Relaxed structures from a DFT study of GeCl4 adsorbed on Si0.5Ge0.5(100)-(2×1), with one H on each dimer atom

They can include metastable forms and reference structures, such as a clean host or a free molecule. Learned potentials proposed many of the starting structures, and made any amorphous part.

A slab (Cl4Ge29H24Si28), relaxed in r2SCAN+rVV10 with the first 32 atoms held:
85
Lattice="11.0667 0 0 0 11.0667 0 0 0 32" pbc="T T F"
H 3.598 0.842 5.015
H 9.121 0.841 5.006
H 4.704 1.916 5.021
H 10.257 1.954 5.036
H 0.807 3.582 5.037
H 6.372 3.599 5.017
H 1.93 4.685 5.029
H 7.483 4.721 5.046
H 9.133 6.326 5.044
H 3.584 6.371 5
H 4.724 7.489 5.036
H 10.237 7.505 5.044
H 0.831 9.102 5.049
H 6.342 9.119 5.042
H 1.928 10.234 5.017
H 7.467 10.225 5.018
Ge 2.767 0 5.959
Ge 8.3 0 5.959
Si 0 2.767 5.959
Ge 5.533 2.767 5.959
Ge 2.767 5.533 5.959
Si 8.3 5.533 5.959
Si 0 8.3 5.959
Si 5.533 8.3 5.959
Si 1.383 1.383 7.343
Ge 6.917 1.383 7.343
Si 4.15 4.15 7.343
Ge 9.683 4.15 7.343
Si 1.383 6.917 7.343
Si 6.917 6.917 7.343
Ge 4.15 9.683 7.343
Ge 9.683 9.683 7.343
Si 2.723 2.807 8.676
Si 0.051 5.511 8.704
Ge 5.533 5.533 8.72
Ge 2.753 8.277 8.741
Si 8.259 8.302 8.689
Si 5.548 11.047 8.715
Ge 11.065 0.047 8.759
Ge 8.334 2.741 8.786
Ge 4.116 1.384 9.987
Ge 9.666 6.898 9.988
Si 1.367 4.127 10.14
Si 6.934 4.164 10.058
Si 1.396 9.702 10.054
Si 9.722 1.405 10.228
Ge 4.156 6.913 10.219
Ge 6.906 9.666 10.167
Ge 5.535 2.778 11.362
Si 8.28 5.54 11.358
Ge 11.056 8.324 11.361
Si 2.766 11.057 11.357
Si 0.039 2.767 11.593
Ge 2.726 5.488 11.625
Si 5.532 8.3 11.629
Ge 8.347 11.065 11.622
Si 1.462 1.286 12.835
Si 6.98 6.838 12.833
Si 4.082 9.765 12.826
Ge 6.838 1.438 12.918
Ge 9.63 4.241 12.865
Ge 1.282 6.988 12.936
Si 9.781 9.617 12.899
Ge 4.228 4.072 12.956
Si 5.019 0.434 14.09
Ge 3.291 2.148 14.138
Si 6.068 5.079 14.113
Si 10.494 6.084 14.126
Ge 8.775 7.807 14.099
Ge 2.268 8.878 14.125
Si 0.508 10.587 14.074
Ge 7.771 3.321 14.162
H 5.369 0.024 15.482
H 5.737 5.497 15.507
H 10.779 5.743 15.546
H 8.355 8.174 15.531
H 0.156 10.981 15.47
H 2.922 2.434 15.598
H 8.159 2.971 15.607
H 2.672 8.551 15.571
Cl 2.623 5.382 16.336
Cl 0.114 2.934 16.474
Ge 1.39 4.203 17.596
Cl 2.623 3.014 18.836
Cl 0.205 5.488 18.787

A slab (Cl4Ge29H24Si28), relaxed in r2SCAN+rVV10 with the first 32 atoms held:
85
Lattice="11.0667 0 0 0 11.0667 0 0 0 32" pbc="T T F"
H 3.598 0.842 5.015
H 9.121 0.841 5.006
H 4.704 1.916 5.021
H 10.257 1.954 5.036
H 0.807 3.582 5.037
H 6.372 3.599 5.017
H 1.93 4.685 5.029
H 7.483 4.721 5.046
H 9.133 6.326 5.044
H 3.584 6.371 5
H 4.724 7.489 5.036
H 10.237 7.505 5.044
H 0.831 9.102 5.049
H 6.342 9.119 5.042
H 1.928 10.234 5.017
H 7.467 10.225 5.018
Ge 2.767 0 5.959
Ge 8.3 0 5.959
Si 0 2.767 5.959
Ge 5.533 2.767 5.959
Ge 2.767 5.533 5.959
Si 8.3 5.533 5.959
Si 0 8.3 5.959
Si 5.533 8.3 5.959
Si 1.383 1.383 7.343
Ge 6.917 1.383 7.343
Si 4.15 4.15 7.343
Ge 9.683 4.15 7.343
Si 1.383 6.917 7.343
Si 6.917 6.917 7.343
Ge 4.15 9.683 7.343
Ge 9.683 9.683 7.343
Si 2.725 2.807 8.674
Si 0.051 5.513 8.702
Ge 5.533 5.535 8.722
Ge 2.754 8.277 8.743
Si 8.257 8.302 8.688
Si 5.549 11.045 8.714
Ge -0.001 0.044 8.761
Ge 8.332 2.742 8.787
Ge 4.117 1.382 9.983
Ge 9.664 6.899 9.985
Si 1.373 4.134 10.133
Si 6.933 4.165 10.061
Si 1.397 9.7 10.058
Si 9.715 1.398 10.226
Ge 4.163 6.92 10.226
Ge 6.899 9.659 10.168
Ge 5.532 2.775 11.362
Si 8.28 5.546 11.358
Ge 11.053 8.321 11.361
Si 2.771 11.056 11.358
Si 0.042 2.769 11.568
Ge 2.733 5.496 11.625
Ge 8.335 11.052 11.622
Si 5.534 8.302 11.654
Si 1.458 1.297 12.81
Ge 9.643 4.238 12.839
Ge 6.828 1.427 12.918
Si 6.992 6.835 12.857
Ge 1.285 6.99 12.937
Si 9.771 9.608 12.899
Si 4.078 9.777 12.852
Ge 4.23 4.074 12.955
Si 4.996 0.463 14.113
Ge 3.255 2.177 14.146
Ge 7.801 3.297 14.137
Si 6.097 5.042 14.104
Si 10.521 6.048 14.135
Ge 8.803 7.785 14.123
Ge 2.232 8.906 14.117
Si 0.485 10.614 14.051
H 0.143 11.022 15.446
H 5.356 0.071 15.506
H 5.808 5.396 15.52
H 10.845 5.643 15.534
H 2.822 2.507 15.582
H 8.204 2.959 15.582
H 8.396 8.162 15.555
H 2.571 8.62 15.585
Cl 2.9 5.681 16.34
Cl 5.375 8.164 16.503
Ge 4.116 6.866 17.61
Cl 5.32 5.587 18.79
Cl 2.867 8.029 18.859

A slab (Cl4Ge29H24Si28), relaxed in r2SCAN+rVV10 with the first 32 atoms held:
85
Lattice="11.0667 0 0 0 11.0667 0 0 0 32" pbc="T T F"
H 3.598 0.842 5.015
H 9.121 0.841 5.006
H 4.704 1.916 5.021
H 10.257 1.954 5.036
H 0.807 3.582 5.037
H 6.372 3.599 5.017
H 1.93 4.685 5.029
H 7.483 4.721 5.046
H 9.133 6.326 5.044
H 3.584 6.371 5
H 4.724 7.489 5.036
H 10.237 7.505 5.044
H 0.831 9.102 5.049
H 6.342 9.119 5.042
H 1.928 10.234 5.017
H 7.467 10.225 5.018
Ge 2.767 0 5.959
Ge 8.3 0 5.959
Si 0 2.767 5.959
Ge 5.533 2.767 5.959
Ge 2.767 5.533 5.959
Si 8.3 5.533 5.959
Si 0 8.3 5.959
Si 5.533 8.3 5.959
Si 1.383 1.383 7.343
Ge 6.917 1.383 7.343
Si 4.15 4.15 7.343
Ge 9.683 4.15 7.343
Si 1.383 6.917 7.343
Si 6.917 6.917 7.343
Ge 4.15 9.683 7.343
Ge 9.683 9.683 7.343
Si 2.726 2.805 8.675
Si 0.049 5.514 8.703
Ge 5.535 5.535 8.72
Ge 2.755 8.279 8.741
Si 8.257 8.304 8.69
Si 5.55 11.046 8.716
Ge 11.063 0.044 8.759
Ge 8.332 2.739 8.786
Ge 4.119 1.382 9.987
Ge 9.663 6.901 9.988
Si 1.367 4.127 10.131
Si 6.934 4.164 10.057
Si 1.396 9.702 10.054
Si 9.708 1.391 10.228
Ge 4.17 6.927 10.219
Ge 6.906 9.666 10.175
Ge 5.539 2.774 11.363
Si 8.277 5.544 11.358
Ge 11.052 8.328 11.361
Si 2.769 11.054 11.357
Si 0.03 2.758 11.567
Ge 2.736 5.498 11.599
Ge 8.337 11.055 11.648
Si 5.541 8.309 11.654
Si 1.448 1.287 12.81
Ge 9.632 4.227 12.838
Ge 6.824 1.439 12.943
Ge 4.226 4.086 12.931
Si 6.994 6.837 12.858
Ge 1.297 6.987 12.911
Si 9.783 9.603 12.924
Si 4.08 9.779 12.85
Si 4.962 0.491 14.103
Ge 3.234 2.204 14.123
Si 6.062 5.072 14.114
Si 10.55 6.026 14.111
Ge 8.832 7.75 14.115
Ge 2.261 8.873 14.125
Si 0.513 10.594 14.073
Ge 7.779 3.327 14.16
H 5.257 0.134 15.516
H 5.71 5.464 15.509
H 10.888 5.631 15.51
H 0.183 11.012 15.467
H 2.812 2.543 15.561
H 8.195 3.001 15.604
H 8.468 8.059 15.57
H 2.642 8.525 15.573
Cl 8.142 10.945 16.371
Cl 5.682 8.443 16.521
Ge 6.919 9.758 17.633
Cl 5.692 11.035 18.789
Cl 8.163 8.611 18.901

A slab (Cl4Ge29H24Si28), relaxed in r2SCAN+rVV10 with the first 32 atoms held:
85
Lattice="11.0667 0 0 0 11.0667 0 0 0 32" pbc="T T F"
H 3.598 0.842 5.015
H 9.121 0.841 5.006
H 4.704 1.916 5.021
H 10.257 1.954 5.036
H 0.807 3.582 5.037
H 6.372 3.599 5.017
H 1.93 4.685 5.029
H 7.483 4.721 5.046
H 9.133 6.326 5.044
H 3.584 6.371 5
H 4.724 7.489 5.036
H 10.237 7.505 5.044
H 0.831 9.102 5.049
H 6.342 9.119 5.042
H 1.928 10.234 5.017
H 7.467 10.225 5.018
Ge 2.767 0 5.959
Ge 8.3 0 5.959
Si 0 2.767 5.959
Ge 5.533 2.767 5.959
Ge 2.767 5.533 5.959
Si 8.3 5.533 5.959
Si 0 8.3 5.959
Si 5.533 8.3 5.959
Si 1.383 1.383 7.343
Ge 6.917 1.383 7.343
Si 4.15 4.15 7.343
Ge 9.683 4.15 7.343
Si 1.383 6.917 7.343
Si 6.917 6.917 7.343
Ge 4.15 9.683 7.343
Ge 9.683 9.683 7.343
Si 2.752 2.798 8.663
Si 0.021 5.526 8.697
Ge 5.529 5.539 8.727
Ge 2.758 8.274 8.744
Si 8.262 8.291 8.694
Si 5.546 11.06 8.717
Ge 11.064 0.041 8.759
Ge 8.332 2.739 8.79
Ge 4.149 1.408 10.025
Ge 9.632 6.882 10.039
Si 1.375 4.133 10.052
Si 6.932 4.167 10.064
Si 1.396 9.696 10.053
Ge 6.905 9.668 10.145
Si 9.71 1.389 10.227
Ge 4.167 6.924 10.239
Si 2.781 11.053 11.343
Ge 5.574 2.818 11.436
Si 8.237 5.5 11.436
Ge 11.048 8.324 11.369
Si 0.099 2.762 11.488
Ge 2.674 5.485 11.562
Si 5.561 8.329 11.643
Ge 8.324 11.038 11.634
Si 1.454 1.279 12.78
Ge 9.759 4.225 12.781
Si 4.089 9.794 12.838
Ge 4.122 4.067 12.924
Si 6.984 6.867 12.914
Ge 1.292 6.994 12.927
Si 9.768 9.593 12.921
Ge 6.826 1.413 12.98
Si 0.499 10.602 14.049
Si 5.242 5.8 14.114
H 4.209 6.884 14.118
Ge 2.262 8.901 14.112
Si 4.961 0.471 14.158
Ge 3.199 2.171 14.158
Ge 8.515 2.706 14.187
Si 10.559 6.03 14.15
Ge 8.83 7.762 14.174
H 9.431 1.732 14.948
H 0.176 11.031 15.44
H 5.301 0.043 15.544
H 10.912 5.601 15.529
H 2.699 2.526 15.558
H 8.43 8.137 15.605
H 2.654 8.586 15.559
Cl 7.905 4.111 15.768
Ge 4.949 5.346 16.448
Cl 2.859 5.858 16.758
Cl 5.015 3.337 17.222
Cl 6.098 6.579 17.781

A slab (Cl4Ge29H24Si28), relaxed in r2SCAN+rVV10 with the first 32 atoms held:
85
Lattice="11.0667 0 0 0 11.0667 0 0 0 32" pbc="T T F"
H 3.598 0.842 5.015
H 9.121 0.841 5.006
H 4.704 1.916 5.021
H 10.257 1.954 5.036
H 0.807 3.582 5.037
H 6.372 3.599 5.017
H 1.93 4.685 5.029
H 7.483 4.721 5.046
H 9.133 6.326 5.044
H 3.584 6.371 5
H 4.724 7.489 5.036
H 10.237 7.505 5.044
H 0.831 9.102 5.049
H 6.342 9.119 5.042
H 1.928 10.234 5.017
H 7.467 10.225 5.018
Ge 2.767 0 5.959
Ge 8.3 0 5.959
Si 0 2.767 5.959
Ge 5.533 2.767 5.959
Ge 2.767 5.533 5.959
Si 8.3 5.533 5.959
Si 0 8.3 5.959
Si 5.533 8.3 5.959
Si 1.383 1.383 7.343
Ge 6.917 1.383 7.343
Si 4.15 4.15 7.343
Ge 9.683 4.15 7.343
Si 1.383 6.917 7.343
Si 6.917 6.917 7.343
Ge 4.15 9.683 7.343
Ge 9.683 9.683 7.343
Si 5.542 0.004 8.705
Si 2.741 2.801 8.677
Si 0.038 5.515 8.706
Ge 5.529 5.536 8.726
Ge 2.749 8.28 8.74
Si 8.272 8.274 8.684
Ge 11.059 0.051 8.762
Ge 8.336 2.738 8.791
Ge 4.149 1.414 10.028
Ge 9.647 6.867 10.036
Si 1.369 4.126 10.105
Si 6.935 4.163 10.063
Si 1.391 9.706 10.052
Ge 6.91 9.668 10.091
Si 9.716 1.403 10.243
Ge 4.15 6.918 10.222
Si 2.766 0.005 11.345
Ge 5.579 2.82 11.442
Si 8.234 5.503 11.432
Ge 11.05 8.322 11.363
Si 0.06 2.784 11.573
Ge 2.706 5.473 11.604
Si 5.54 8.362 11.566
Ge 8.328 11.006 11.583
Si 1.473 1.299 12.822
Si 6.967 6.938 12.802
Si 4.072 9.777 12.802
Ge 6.822 1.339 12.921
Ge 9.671 4.242 12.907
Ge 1.274 6.978 12.924
Si 9.785 9.613 12.906
Ge 4.201 4.093 12.985
Si 4.977 0.416 14.128
Si 5.439 5.785 14.148
Ge 8.78 7.817 14.135
Ge 2.27 8.869 14.097
Si 0.528 10.59 14.056
H 9.672 1.398 14.198
Ge 3.265 2.168 14.184
Ge 8.555 2.472 14.188
Si 10.512 6.088 14.181
H 4.424 6.76 14.641
H 2.684 8.54 15.538
H 0.224 10.977 15.459
H 5.336 11.004 15.489
H 2.825 2.497 15.615
H 10.868 5.708 15.575
H 8.34 8.204 15.55
Cl 6.464 5.172 15.839
Ge 8.207 2.361 16.607
Cl 9.109 0.504 17.253
Cl 6.179 2.168 17.315
Cl 9.148 3.91 17.767
